Relaxed structures from a DFT study of these cases:
- the reaction O-H* + MoCl5 → O-MoCl4* + HCl at a full inhibitor layer of methanesulfonic acid (bound by MeSO3H + OH* → CH3SO3* + H2O; 3.4 per nm²), less one molecule per cell, on amorphous SiO2 with 4.1 OH per nm²
- MoCl5 adsorbed on a full inhibitor layer of methanesulfonic acid (bound by MeSO3H + OH* → CH3SO3* + H2O; 3.4 per nm²), less one molecule per cell, on amorphous SiO2 with 4.1 OH per nm²
- the reaction [CH3O3S]* + MoCl5 → Cl* + [CH3O3S]MoCl4 at a full inhibitor layer of methanesulfonic acid (bound by MeSO3H + OH* → CH3SO3* + H2O; 3.4 per nm²), less one molecule per cell, on amorphous SiO2 with 4.1 OH per nm²
- the reaction O-H* + MoCl5 → O-MoCl4* + HCl at a full inhibitor layer of methanesulfonic acid (bound by MeSO3H + OH* → CH3SO3* + H2O; 3.4 per nm²) on amorphous SiO2 with 4.1 OH per nm²
- the reaction [CH3O3S]* + MoCl5 → Cl* + [CH3O3S]MoCl4 at a full inhibitor layer of methanesulfonic acid (bound by MeSO3H + OH* → CH3SO3* + H2O; 3.4 per nm²) on amorphous SiO2 with 4.1 OH per nm²
- MoCl5 adsorbed on a full inhibitor layer of methanesulfonic acid (bound by MeSO3H + OH* → CH3SO3* + H2O; 3.4 per nm²) on amorphous SiO2 with 4.1 OH per nm²

They can include metastable forms and reference structures, such as a clean host or a free molecule. Learned potentials proposed many of the starting structures, and made any amorphous part.

A slab (C5H22O70S5Si29), relaxed in r2SCAN+rVV10 with the first 34 atoms held:
131
Lattice="12.0481 0 0 -0.1842 12.0409 0 0 0 27.5" pbc="T T F"
H 6.495 8.504 6
H 1.397 2.37 6.221
H 5.891 4.253 6.189
H 11.44 11.547 6.235
O 0.269 11.591 6.618
O 0.771 2.226 6.933
O 8.161 3.645 7.092
H 10.633 4.226 7.212
Si 6.606 3.958 7.436
Si 6.571 8.685 7.449
Si 0.771 0.764 7.654
O 7.192 10.182 7.743
H 2.94 4.14 7.884
Si 9.444 3.98 8.027
O 5.941 2.668 8.148
O 7.549 7.546 8.092
O 5.076 8.57 8.086
O 2.237 0.405 8.21
O 6.488 5.182 8.481
O 9.145 0.083 8.704
O 11.695 0.874 8.784
O 9.067 5.368 8.81
O 3.884 10.753 8.875
O 9.703 2.679 8.951
Si 7.654 6.183 8.968
Si 7.948 10.878 9
Si 3.326 0.06 9.347
Si 10.2 1.178 9.301
Si 4.285 9.267 9.312
O 8.806 9.659 9.647
O 2.968 8.441 9.835
O 6.863 11.426 10.101
O 5.329 9.28 10.562
O 2.308 11.819 10.685
Si 3.003 4.29 9.333
O 3.014 5.886 9.47
O 4.476 1.16 9.659
Si 5.357 2.515 9.658
O 4.375 3.741 9.993
O 1.794 3.582 10.151
O 7.31 6.448 10.516
Si 2.848 7.022 10.575
O 6.544 2.632 10.771
O 10.332 1.105 10.906
Si 9.2 9.475 11.219
O 1.398 6.787 11.272
O 10.675 10.014 11.511
O 11.741 3.271 11.588
O 4.129 7.035 11.588
Si 1.314 3.302 11.681
O 9.023 7.955 11.728
Si 7.109 11.479 11.71
O 9.041 3.165 11.813
Si 10.463 2.354 11.944
Si 7.671 7.087 11.944
Si 4.973 8.402 11.924
Si 7.594 2.444 11.984
Si 2.004 0.283 12.14
O 7.921 0.867 12.077
O 8.174 10.354 12.096
O 1.983 1.916 12.217
O 0.31 11.819 12.318
O 6.423 7.97 12.484
O 1.751 4.58 12.617
Si 1.196 6.107 12.738
Si 11.425 10.619 12.811
O 5.876 11.292 12.752
O 4.004 9.253 12.886
O 7.94 5.92 13.023
O 2.767 11.579 13.218
O 10.748 1.785 13.418
O 11.736 6.069 13.364
O 0.246 9.368 13.35
O 6.995 2.806 13.461
H 5.271 5.404 13.603
O 1.942 7.199 13.692
O 10.364 11.245 13.899
Si 3.347 10.267 13.967
Si 1.151 8.47 14.348
Si 5.892 11.335 14.384
Si 10.248 0.697 14.484
Si 8.492 5.724 14.52
C 4.921 5.247 14.622
O 9.102 4.236 14.653
H 3.858 5.474 14.709
O 8.727 1.13 14.807
Si 7.334 1.921 14.785
O 6.19 0.797 14.935
Si 11.255 6.515 14.862
O 9.674 6.786 14.854
O 2.29 9.46 14.904
O 7.138 10.399 14.902
H 5.117 4.232 14.959
O 4.518 10.756 14.959
O 5.584 7.7 15.19
O 1.137 0.021 15.255
O 0.567 3.227 15.299
O 0.066 7.801 15.37
H 9.459 3.989 15.524
O 7.263 5.922 15.6
S 5.736 6.372 15.698
O 10.998 0.855 15.945
O 1.882 5.226 15.903
O 11.481 5.292 15.954
O 7.145 2.889 16.117
S 0.738 4.384 16.116
O 8.197 8.687 16.256
S 7.749 10.038 16.33
H 11.176 10.134 16.266
S 0.318 0.221 16.416
O 8.693 11.06 16.662
C 11.678 10.699 17.048
O 5.365 6.102 17.053
H 5.599 9.454 17.058
O 9.272 3.272 17.258
C 6.36 10.149 17.406
H 0.542 10.197 17.369
H 6.006 11.179 17.427
O 0.801 1.015 17.5
S 7.937 2.777 17.491
C 0.58 3.993 17.818
H 10.999 10.867 17.88
O 7.765 1.466 18.029
H 11.681 3.479 17.961
H 7.136 4.927 18.003
H 1.404 3.326 18.059
H 0.635 4.924 18.379
H 6.73 9.864 18.39
H 6.01 3.636 18.505
C 7.052 3.942 18.454
H 7.514 3.913 19.44

A slab (C5Cl5H22MoO70S5Si29, net moment 1 μB), relaxed in r2SCAN+rVV10 with the first 34 atoms held:
137
Lattice="12.0481 0 0 -0.1842 12.0409 0 0 0 30" pbc="T T F"
H 6.495 8.504 6
H 1.397 2.37 6.221
H 5.891 4.253 6.189
H 11.44 11.547 6.236
O 0.269 11.591 6.618
O 0.771 2.226 6.933
O 8.161 3.645 7.092
H 10.633 4.226 7.212
Si 6.606 3.958 7.436
Si 6.571 8.685 7.449
Si 0.771 0.764 7.654
O 7.192 10.182 7.744
H 2.94 4.14 7.884
Si 9.444 3.98 8.027
O 5.941 2.668 8.148
O 7.549 7.546 8.092
O 5.076 8.57 8.086
O 2.237 0.405 8.21
O 6.488 5.182 8.481
O 9.145 0.083 8.704
O 11.695 0.874 8.784
O 9.067 5.368 8.81
O 3.884 10.753 8.875
O 9.703 2.679 8.951
Si 7.654 6.183 8.968
Si 7.948 10.878 9.001
Si 3.326 0.06 9.346
Si 10.2 1.178 9.301
Si 4.285 9.267 9.312
O 8.806 9.659 9.647
O 2.968 8.441 9.835
O 6.863 11.426 10.101
O 5.329 9.28 10.562
O 2.308 11.819 10.685
Si 3.003 4.296 9.331
O 3.015 5.891 9.465
O 4.473 1.161 9.656
Si 5.352 2.516 9.654
O 4.371 3.742 9.992
O 1.791 3.599 10.153
O 7.327 6.437 10.525
Si 2.855 7.023 10.574
O 6.539 2.632 10.759
O 10.316 1.1 10.906
Si 9.201 9.48 11.221
O 1.406 6.797 11.271
O 10.669 10.03 11.523
O 11.723 3.268 11.553
O 4.137 7.028 11.585
Si 1.293 3.304 11.671
O 9.028 7.959 11.731
Si 7.102 11.477 11.709
O 9.022 3.169 11.804
Si 10.444 2.359 11.931
Si 4.977 8.398 11.923
Si 7.577 2.445 11.979
Si 7.683 7.084 11.953
Si 2.003 0.284 12.141
O 7.904 0.869 12.082
O 8.17 10.356 12.095
O 1.972 1.923 12.214
O 0.308 11.83 12.312
O 6.428 7.965 12.48
O 1.686 4.578 12.637
Si 1.15 6.119 12.725
O 5.863 11.276 12.741
Si 11.419 10.639 12.822
O 3.994 9.24 12.88
O 7.965 5.935 13.054
O 2.766 11.575 13.218
O 11.67 6.145 13.296
O 0.248 9.385 13.349
O 10.739 1.819 13.411
O 6.957 2.817 13.442
O 1.908 7.162 13.731
H 5.212 5.278 13.781
O 10.365 11.285 13.902
Si 3.344 10.257 13.964
Si 1.127 8.474 14.355
Si 5.89 11.323 14.374
Si 10.23 0.733 14.486
Si 8.493 5.687 14.55
O 9.04 4.173 14.68
O 8.703 1.164 14.793
Si 7.297 1.933 14.769
C 4.862 5.245 14.812
O 6.167 0.792 14.906
H 3.818 5.556 14.862
Si 11.296 6.471 14.867
O 2.286 9.449 14.899
O 7.162 10.418 14.875
O 9.704 6.68 14.963
O 4.525 10.729 14.955
O 1.103 0.118 15.216
H 4.997 4.259 15.248
O 5.608 7.712 15.159
O 0.038 7.807 15.365
H 9.4 3.953 15.558
O 7.257 5.913 15.625
S 5.762 6.426 15.76
O 10.992 1.016 15.916
Cl 11.916 4.905 16.001
O 7.045 2.89 16.097
O 8.202 8.666 16.178
S 7.866 10.052 16.257
S 0.386 0.554 16.387
O 8.912 11.002 16.469
H 11.378 10.446 16.774
O 0.918 1.608 17.185
O 5.45 6.273 17.151
H 5.761 9.622 17.186
O 8.997 3.52 17.414
C 6.586 10.286 17.44
C 11.872 11.2 17.385
H 6.295 11.335 17.442
S 7.778 2.76 17.504
H 8.483 6.979 17.684
H 0.772 10.831 17.772
O 7.837 1.382 17.873
H 6.477 4.616 18.146
Cl 2.025 7.079 18.145
O 11.2 7.834 18.215
H 11.218 11.512 18.196
H 7.031 10.024 18.399
H 5.691 3.047 18.516
C 6.626 3.605 18.521
H 9.391 5.735 18.628
C 8.872 6.692 18.662
S 10.007 7.943 19.117
O 9.347 9.203 19.162
H 8.073 6.696 19.402
H 7.06 3.607 19.52
Cl 11.9 4.96 19.48
Mo 0.526 7.149 19.785
Cl 0.971 9.363 20.306
O 10.638 7.521 20.442
Cl 1.439 6.548 21.749

A slab (C4ClH19O67S4Si29), relaxed in r2SCAN+rVV10 with the first 34 atoms held:
124
Lattice="12.0481 0 0 -0.1842 12.0409 0 0 0 30" pbc="T T F"
H 6.495 8.504 6
H 1.397 2.37 6.221
H 5.891 4.253 6.189
H 11.44 11.547 6.235
O 0.269 11.591 6.618
O 0.771 2.226 6.933
O 8.161 3.645 7.092
H 10.633 4.226 7.212
Si 6.606 3.958 7.436
Si 6.571 8.685 7.449
Si 0.771 0.764 7.654
O 7.192 10.182 7.744
H 2.94 4.14 7.884
Si 9.444 3.98 8.027
O 5.941 2.668 8.148
O 7.549 7.546 8.092
O 5.076 8.57 8.086
O 2.237 0.405 8.21
O 6.488 5.182 8.481
O 9.145 0.083 8.704
O 11.695 0.874 8.784
O 9.067 5.368 8.81
O 3.884 10.753 8.875
O 9.703 2.679 8.951
Si 7.654 6.183 8.968
Si 7.948 10.878 9.001
Si 3.326 0.06 9.346
Si 10.2 1.178 9.301
Si 4.285 9.267 9.312
O 8.806 9.659 9.647
O 2.968 8.441 9.835
O 6.863 11.426 10.101
O 5.329 9.28 10.562
O 2.308 11.819 10.685
Si 3.003 4.295 9.332
O 3.008 5.89 9.467
O 4.472 1.162 9.656
Si 5.352 2.516 9.654
O 4.373 3.744 9.992
O 1.793 3.595 10.154
O 7.328 6.435 10.525
Si 2.852 7.024 10.576
O 6.54 2.629 10.758
O 10.32 1.103 10.906
Si 9.198 9.48 11.222
O 1.405 6.798 11.279
O 10.665 10.033 11.527
O 11.726 3.271 11.557
O 4.136 7.026 11.583
Si 1.296 3.304 11.673
O 9.03 7.959 11.73
Si 7.101 11.478 11.709
O 9.024 3.171 11.801
Si 10.446 2.363 11.929
Si 4.979 8.395 11.922
Si 7.58 2.446 11.977
Si 7.688 7.079 11.955
Si 2.002 0.282 12.141
O 7.907 0.869 12.083
O 8.167 10.354 12.096
O 1.971 1.921 12.216
O 0.309 11.824 12.316
O 6.429 7.959 12.48
O 1.696 4.578 12.637
Si 1.156 6.117 12.733
O 5.859 11.278 12.735
Si 11.413 10.64 12.828
O 3.995 9.234 12.88
O 7.974 5.933 13.054
O 2.77 11.572 13.214
O 11.683 6.131 13.319
O 10.737 1.823 13.412
O 6.961 2.821 13.439
O 0.231 9.383 13.365
H 5.301 5.376 13.625
O 1.909 7.168 13.734
O 10.366 11.29 13.914
Si 3.346 10.255 13.961
Si 1.124 8.474 14.363
Si 5.889 11.329 14.368
Si 10.225 0.742 14.487
C 4.901 5.283 14.634
H 3.853 5.579 14.65
Si 8.49 5.697 14.561
O 9.035 4.183 14.704
O 8.7 1.17 14.803
Si 7.292 1.94 14.77
O 6.162 0.798 14.895
Si 11.295 6.468 14.884
O 2.28 9.46 14.898
O 7.168 10.434 14.869
H 5.026 4.274 15.019
O 9.707 6.691 14.952
O 4.526 10.729 14.951
O 1.131 0.207 15.185
O 5.599 7.732 15.171
O 0.044 7.806 15.384
H 9.36 3.952 15.594
O 7.242 5.929 15.615
S 5.734 6.411 15.701
O 10.996 1.013 15.919
O 7.029 2.895 16.094
Cl 11.902 4.927 16.059
O 8.217 8.672 16.162
S 7.842 10.042 16.259
S 0.39 0.544 16.371
O 8.856 11.015 16.533
H 11.383 10.411 16.585
O 5.34 6.167 17.054
H 5.714 9.558 17.103
O 0.895 1.534 17.262
C -0.161 11.108 17.253
O 9.031 3.396 17.394
C 6.52 10.223 17.407
H 6.217 11.269 17.437
S 7.754 2.743 17.506
H 0.793 10.708 17.593
O 7.7 1.372 17.907
H 6.632 4.718 18.122
H 11.24 11.359 18.09
H 6.926 9.928 18.373
H 5.694 3.236 18.487
C 6.678 3.701 18.503
H 7.101 3.669 19.506

A molecule (CCl4H3MoO3S, net moment 1 μB), relaxed in r2SCAN+rVV10:
13
CCl4H3MoO3S
C -1.87 -0.866 -0.516
S -0.966 0.58 -0.1
O -0.242 0.293 1.196
O 0.21 0.656 -1.048
O -1.836 1.701 -0.094
H -1.19 -1.714 -0.516
H -2.304 -0.7 -1.501
H -2.655 -0.98 0.23
Mo 1.73 0.275 0.393
Cl 1.848 2.538 0.782
Cl 1.45 -2.004 -0.032
Cl 3.276 0.404 -1.213
Cl 2.55 -0.184 2.418

A slab (C4Cl5H20MoO68S4Si29, net moment 1 μB), relaxed in r2SCAN+rVV10 with the first 34 atoms held:
131
Lattice="12.0481 0 0 -0.1842 12.0409 0 0 0 27.5" pbc="T T F"
H 6.495 8.504 6
H 1.397 2.37 6.221
H 5.891 4.253 6.189
H 11.44 11.547 6.235
O 0.269 11.591 6.618
O 0.771 2.226 6.933
O 8.161 3.645 7.092
H 10.633 4.226 7.212
Si 6.606 3.958 7.436
Si 6.571 8.685 7.449
Si 0.771 0.764 7.654
O 7.192 10.182 7.743
H 2.94 4.14 7.884
Si 9.444 3.98 8.027
O 5.941 2.668 8.148
O 7.549 7.546 8.092
O 5.076 8.57 8.086
O 2.237 0.405 8.21
O 6.488 5.182 8.481
O 9.145 0.083 8.704
O 11.695 0.874 8.784
O 9.067 5.368 8.81
O 3.884 10.753 8.875
O 9.703 2.679 8.951
Si 7.654 6.183 8.968
Si 7.948 10.878 9
Si 3.326 0.06 9.347
Si 10.2 1.178 9.301
Si 4.285 9.267 9.312
O 8.806 9.659 9.647
O 2.968 8.441 9.835
O 6.863 11.426 10.101
O 5.329 9.28 10.562
O 2.308 11.819 10.685
Si 3.003 4.294 9.331
O 2.99 5.89 9.463
O 4.466 1.167 9.658
Si 5.352 2.519 9.653
O 4.376 3.751 9.986
O 1.801 3.583 10.156
O 7.326 6.447 10.527
Si 2.847 7.022 10.574
O 6.549 2.639 10.744
O 10.341 1.101 10.906
Si 9.191 9.484 11.221
O 1.408 6.802 11.293
O 10.678 10.008 11.502
O 11.736 3.279 11.564
O 4.137 7.02 11.573
Si 1.306 3.305 11.677
O 9.011 7.97 11.746
Si 7.092 11.494 11.713
O 9.044 3.181 11.762
Si 10.456 2.369 11.92
Si 4.975 8.39 11.908
Si 7.597 2.464 11.956
Si 7.681 7.074 11.967
Si 2.003 0.275 12.144
O 7.92 0.886 12.067
O 8.162 10.365 12.089
O 1.959 1.912 12.224
O 0.316 11.807 12.37
O 6.402 7.928 12.517
O 1.708 4.576 12.64
Si 1.175 6.117 12.748
O 5.841 11.318 12.719
Si 11.404 10.604 12.819
O 3.988 9.232 12.859
O 8.013 5.929 13.053
O 11.697 6.11 13.335
O 2.746 11.59 13.259
O 10.739 1.824 13.411
O 7.015 2.883 13.416
O 0.215 9.352 13.375
O 1.91 7.169 13.754
O 10.294 11.261 13.834
Si 3.373 10.261 13.957
Si 10.182 0.709 14.422
Si 1.129 8.483 14.392
Si 5.926 11.383 14.379
Si 8.557 5.613 14.529
H 4.937 6.766 14.527
O 9.14 4.117 14.61
Si 7.286 1.964 14.733
O 6.09 0.901 14.803
O 8.677 1.155 14.781
Si 11.314 6.467 14.885
O 2.322 9.442 14.883
O 4.58 10.692 14.918
O 9.721 6.65 15.001
O 7.256 10.71 14.958
H 7.241 9.754 15.148
O 0.061 7.781 15.411
O 7.229 8.125 15.444
H 9.543 3.902 15.481
O 7.291 5.718 15.607
C 4.949 6.843 15.612
O 11.833 5.146 15.749
O 10.992 0.842 15.854
H 4.416 7.734 15.947
O 0.256 10.951 15.999
O 7.204 2.883 16.114
H 4.547 5.944 16.076
S 6.607 7.035 16.154
H 9.575 10.352 16.287
Cl 3.181 0.775 16.829
H 0.758 2.819 16.813
O 4.995 3.722 16.759
S 11.411 11.741 16.794
O 10.213 3.877 17.052
S 6.107 2.963 17.227
S 11.42 4.662 17.209
C 9.989 10.781 17.199
C 0.713 3.598 17.571
H 1.628 4.185 17.607
O 6.664 7 17.576
O 5.881 1.586 17.653
H 9.262 11.415 17.702
H 10.335 9.99 17.864
O 0.026 0.379 17.952
O 11.382 5.787 18.084
Cl 5.097 10.59 18.084
H 7.199 4.803 18.171
H 0.506 3.151 18.542
C 6.975 3.79 18.498
H 7.877 3.224 18.72
Mo 4.264 0.502 18.806
H 6.295 3.798 19.35
Cl 3.413 2.562 19.55
Cl 2.502 11.407 19.91
Cl 5.859 0.692 20.437

A slab (C4Cl5H20MoO68S4Si29, net moment 1 μB), relaxed in r2SCAN+rVV10 with the first 34 atoms held:
131
Lattice="12.0481 0 0 -0.1842 12.0409 0 0 0 27.5" pbc="T T F"
H 6.495 8.504 6
H 1.397 2.37 6.221
H 5.891 4.253 6.189
H 11.44 11.547 6.235
O 0.269 11.591 6.618
O 0.771 2.226 6.933
O 8.161 3.645 7.092
H 10.633 4.226 7.212
Si 6.606 3.958 7.436
Si 6.571 8.685 7.449
Si 0.771 0.764 7.654
O 7.192 10.182 7.743
H 2.94 4.14 7.884
Si 9.444 3.98 8.027
O 5.941 2.668 8.148
O 7.549 7.546 8.092
O 5.076 8.57 8.086
O 2.237 0.405 8.21
O 6.488 5.182 8.481
O 9.145 0.083 8.704
O 11.695 0.874 8.784
O 9.067 5.368 8.81
O 3.884 10.753 8.875
O 9.703 2.679 8.951
Si 7.654 6.183 8.968
Si 7.948 10.878 9
Si 3.326 0.06 9.347
Si 10.2 1.178 9.301
Si 4.285 9.267 9.312
O 8.806 9.659 9.647
O 2.968 8.441 9.835
O 6.863 11.426 10.101
O 5.329 9.28 10.562
O 2.308 11.819 10.685
Si 3.009 4.301 9.332
O 3.011 5.896 9.474
O 4.467 1.166 9.656
Si 5.355 2.516 9.657
O 4.378 3.749 9.988
O 1.801 3.604 10.158
O 7.327 6.434 10.529
Si 2.852 7.028 10.583
O 6.536 2.629 10.768
O 10.341 1.105 10.904
Si 9.201 9.476 11.216
O 1.409 6.807 11.293
O 11.724 3.3 11.542
O 10.688 10 11.486
O 4.133 7.035 11.595
Si 1.292 3.322 11.673
O 9.021 7.958 11.74
Si 7.1 11.478 11.716
O 9.032 3.18 11.76
Si 10.452 2.38 11.908
Si 4.97 8.41 11.921
Si 7.596 2.442 11.972
Si 7.676 7.084 11.958
Si 1.999 0.287 12.137
O 7.931 0.869 12.062
O 8.176 10.354 12.088
O 1.946 1.926 12.215
O 0.312 11.814 12.349
O 6.414 7.958 12.49
O 1.688 4.587 12.65
O 5.866 11.289 12.742
Si 1.159 6.134 12.75
Si 11.417 10.598 12.8
O 3.988 9.258 12.87
O 7.954 5.948 13.079
O 11.675 6.142 13.32
O 0.235 9.351 13.345
O 2.74 11.614 13.256
O 10.753 1.839 13.393
O 7.039 2.832 13.45
O 1.899 7.173 13.766
O 10.323 11.256 13.827
H 5.213 5.451 13.914
Si 3.358 10.284 13.966
Si 10.247 0.709 14.412
Si 1.127 8.498 14.4
Si 5.936 11.316 14.404
Si 8.569 5.625 14.524
O 9.18 4.147 14.58
O 8.734 1.096 14.798
Si 7.342 1.918 14.775
O 6.186 0.814 14.858
C 4.877 5.517 14.949
Si 11.297 6.508 14.871
O 2.294 9.482 14.883
O 4.538 10.741 14.943
H 3.915 6.026 15.017
O 9.699 6.698 14.983
O 7.184 10.476 14.979
H 7.003 9.541 15.152
O 6.119 7.81 15.268
H 9.598 3.892 15.436
H 4.841 4.538 15.429
O 0.027 7.822 15.396
O 11.829 5.189 15.722
O 7.363 5.739 15.675
O 11.136 0.886 15.786
S 6.022 6.503 15.837
O 7.2 2.896 16.088
O 0.116 10.834 16.158
H 9.377 10.674 16.503
H 1.023 3.018 16.708
O 10.339 3.717 16.943
S 11.402 11.827 16.854
S 11.445 4.63 17.159
Cl 2.626 7.028 17.228
O 5.741 6.393 17.256
C 9.856 11.148 17.36
S 6.629 2.408 17.517
O 5.211 2.579 17.475
C 0.841 3.713 17.526
H 1.662 4.417 17.662
O 7.196 1.124 17.8
H 9.23 11.943 17.761
O 0.131 0.52 17.924
Cl 4.967 9.236 17.895
O 11.25 5.715 18.062
H 10.083 10.405 18.124
H 6.987 4.605 18.27
H 0.636 3.157 18.439
H 8.445 3.561 18.44
C 7.365 3.624 18.548
Mo 4.325 7.283 18.845
Cl 4.03 5.041 19.257
H 7.054 3.379 19.563
Cl 6.19 7.186 20.193
Cl 2.991 8.17 20.38

A slab (C4Cl5H20MoO68S4Si29, net moment 1 μB), relaxed in r2SCAN+rVV10 with the first 34 atoms held:
131
Lattice="12.0481 0 0 -0.1842 12.0409 0 0 0 27.5" pbc="T T F"
H 6.495 8.504 6
H 1.397 2.37 6.221
H 5.891 4.253 6.189
H 11.44 11.547 6.235
O 0.269 11.591 6.618
O 0.771 2.226 6.933
O 8.161 3.645 7.092
H 10.633 4.226 7.212
Si 6.606 3.958 7.436
Si 6.571 8.685 7.449
Si 0.771 0.764 7.654
O 7.192 10.182 7.743
H 2.94 4.14 7.884
Si 9.444 3.98 8.027
O 5.941 2.668 8.148
O 7.549 7.546 8.092
O 5.076 8.57 8.086
O 2.237 0.405 8.21
O 6.488 5.182 8.481
O 9.145 0.083 8.704
O 11.695 0.874 8.784
O 9.067 5.368 8.81
O 3.884 10.753 8.875
O 9.703 2.679 8.951
Si 7.654 6.183 8.968
Si 7.948 10.878 9
Si 3.326 0.06 9.347
Si 10.2 1.178 9.301
Si 4.285 9.267 9.312
O 8.806 9.659 9.647
O 2.968 8.441 9.835
O 6.863 11.426 10.101
O 5.329 9.28 10.562
O 2.308 11.819 10.685
Si 3.004 4.295 9.33
O 2.993 5.891 9.463
O 4.467 1.167 9.658
Si 5.352 2.519 9.653
O 4.376 3.751 9.987
O 1.802 3.586 10.156
O 7.326 6.446 10.527
Si 2.848 7.022 10.574
O 6.548 2.638 10.746
O 10.341 1.102 10.906
Si 9.191 9.484 11.221
O 1.408 6.801 11.292
O 10.677 10.007 11.501
O 11.735 3.281 11.561
O 4.136 7.021 11.574
Si 1.305 3.307 11.676
O 9.01 7.969 11.746
Si 7.092 11.494 11.713
O 9.043 3.182 11.76
Si 10.456 2.371 11.918
Si 4.975 8.391 11.909
Si 7.597 2.463 11.957
Si 7.68 7.073 11.968
Si 2.002 0.276 12.143
O 7.921 0.885 12.068
O 8.162 10.364 12.089
O 1.956 1.913 12.223
O 0.315 11.806 12.37
O 6.402 7.928 12.518
O 1.706 4.577 12.641
Si 1.174 6.119 12.747
O 5.84 11.318 12.718
Si 11.403 10.603 12.818
O 3.988 9.232 12.861
O 8.013 5.928 13.053
O 11.696 6.113 13.332
O 2.745 11.591 13.259
O 10.739 1.827 13.409
O 7.02 2.88 13.419
O 0.213 9.352 13.377
O 1.91 7.171 13.753
O 10.295 11.262 13.834
Si 3.371 10.262 13.957
Si 10.189 0.71 14.42
Si 1.127 8.483 14.394
Si 5.925 11.382 14.378
Si 8.558 5.61 14.529
H 4.926 6.781 14.549
O 9.143 4.114 14.609
Si 7.292 1.96 14.735
O 6.095 0.898 14.805
O 8.683 1.15 14.786
Si 11.315 6.465 14.884
O 2.317 9.446 14.884
O 4.576 10.696 14.918
O 9.722 6.647 15.004
O 7.252 10.703 14.957
H 7.235 9.747 15.147
O 0.062 7.777 15.412
H 9.55 3.899 15.478
O 7.226 8.121 15.456
O 7.292 5.712 15.606
C 4.949 6.836 15.636
O 11.839 5.141 15.738
O 11.013 0.848 15.844
H 4.415 7.716 15.995
O 0.203 10.905 16.048
O 7.21 2.876 16.117
H 4.559 5.925 16.085
S 6.612 7.027 16.165
H 9.49 10.423 16.327
H 0.773 2.804 16.748
O 4.999 3.708 16.765
S 11.381 11.747 16.816
Cl 3.175 0.776 16.85
O 10.233 3.861 17.047
S 6.113 2.951 17.23
S 11.445 4.64 17.198
C 9.918 10.854 17.231
C 0.74 3.566 17.522
H 1.658 4.15 17.557
O 6.68 6.984 17.587
O 5.89 1.572 17.654
H 9.216 11.53 17.715
H 10.228 10.065 17.915
O 0.012 0.392 17.962
Cl 5.057 10.562 18.045
O 11.425 5.753 18.089
H 7.2 4.792 18.179
H 0.547 3.099 18.486
C 6.981 3.776 18.503
H 7.887 3.214 18.719
Mo 4.284 0.486 18.813
H 6.304 3.778 19.357
Cl 3.469 2.558 19.559
Cl 2.543 11.415 19.967
Cl 5.909 0.636 20.42

A slab (C4H20O68S4Si29), relaxed in r2SCAN+rVV10 with the first 34 atoms held:
125
Lattice="12.0481 0 0 -0.1842 12.0409 0 0 0 27.5" pbc="T T F"
H 6.495 8.504 6
H 1.397 2.37 6.221
H 5.891 4.253 6.189
H 11.44 11.547 6.235
O 0.269 11.591 6.618
O 0.771 2.226 6.933
O 8.161 3.645 7.092
H 10.633 4.226 7.212
Si 6.606 3.958 7.436
Si 6.571 8.685 7.449
Si 0.771 0.764 7.654
O 7.192 10.182 7.743
H 2.94 4.14 7.884
Si 9.444 3.98 8.027
O 5.941 2.668 8.148
O 7.549 7.546 8.092
O 5.076 8.57 8.086
O 2.237 0.405 8.21
O 6.488 5.182 8.481
O 9.145 0.083 8.704
O 11.695 0.874 8.784
O 9.067 5.368 8.81
O 3.884 10.753 8.875
O 9.703 2.679 8.951
Si 7.654 6.183 8.968
Si 7.948 10.878 9
Si 3.326 0.06 9.347
Si 10.2 1.178 9.301
Si 4.285 9.267 9.312
O 8.806 9.659 9.647
O 2.968 8.441 9.835
O 6.863 11.426 10.101
O 5.329 9.28 10.562
O 2.308 11.819 10.685
Si 3.008 4.296 9.33
O 3.004 5.892 9.464
O 4.466 1.166 9.658
Si 5.354 2.517 9.655
O 4.378 3.749 9.988
O 1.803 3.594 10.157
O 7.331 6.439 10.529
Si 2.851 7.024 10.574
O 6.543 2.633 10.755
O 10.342 1.101 10.905
Si 9.191 9.481 11.22
O 1.407 6.803 11.283
O 10.677 10.009 11.493
O 11.731 3.285 11.552
O 4.132 7.028 11.583
Si 1.299 3.311 11.674
O 9.017 7.965 11.744
Si 7.092 11.489 11.716
O 9.038 3.181 11.755
Si 10.451 2.374 11.913
Si 4.978 8.396 11.912
Si 7.596 2.456 11.965
Si 7.684 7.073 11.967
Si 2.002 0.28 12.141
O 7.927 0.879 12.062
O 8.161 10.357 12.09
O 1.956 1.918 12.221
O 0.312 11.817 12.359
O 6.408 7.931 12.502
O 1.689 4.581 12.645
Si 1.162 6.126 12.737
O 5.849 11.314 12.735
Si 11.407 10.609 12.805
O 4.003 9.241 12.874
O 8.002 5.934 13.064
O 11.678 6.143 13.309
O 2.739 11.591 13.258
O 10.741 1.831 13.401
O 7.032 2.866 13.431
O 0.228 9.361 13.354
O 1.901 7.169 13.75
O 10.302 11.261 13.828
Si 3.375 10.269 13.963
H 4.978 6.244 14.3
Si 10.193 0.71 14.41
Si 1.129 8.493 14.38
Si 5.927 11.375 14.398
Si 8.574 5.605 14.528
O 9.207 4.129 14.572
O 6.111 0.885 14.829
O 8.687 1.126 14.779
Si 7.299 1.959 14.763
Si 11.306 6.494 14.862
O 2.322 9.441 14.881
O 4.559 10.724 14.942
O 9.715 6.672 15.002
O 7.229 10.647 14.984
H 7.16 9.689 15.141
H 9.599 3.887 15.44
C 4.873 6.347 15.379
O 0.053 7.802 15.399
O 6.893 8.019 15.355
O 7.345 5.658 15.64
H 4.149 7.125 15.621
O 11.863 5.172 15.702
O 11.036 0.864 15.825
H 4.611 5.399 15.848
O 0.247 10.936 15.998
O 7.228 2.906 16.098
S 6.41 6.858 16.057
H 9.51 10.489 16.315
H 0.866 2.823 16.574
S 11.433 11.771 16.78
O 10.319 3.818 17.004
O 5.076 3.419 17.138
S 11.521 4.612 17.145
C 9.984 10.868 17.22
S 6.326 2.773 17.413
C 0.846 3.55 17.382
H 1.749 4.155 17.408
O 6.336 6.875 17.478
O 6.348 1.413 17.848
H 10.315 10.041 17.846
H 9.311 11.527 17.765
O 0.086 0.417 17.917
H 7.292 4.787 18.144
O 11.517 5.683 18.086
H 0.686 3.038 18.328
C 7.283 3.762 18.504
H 8.286 3.348 18.558
H 6.785 3.704 19.47
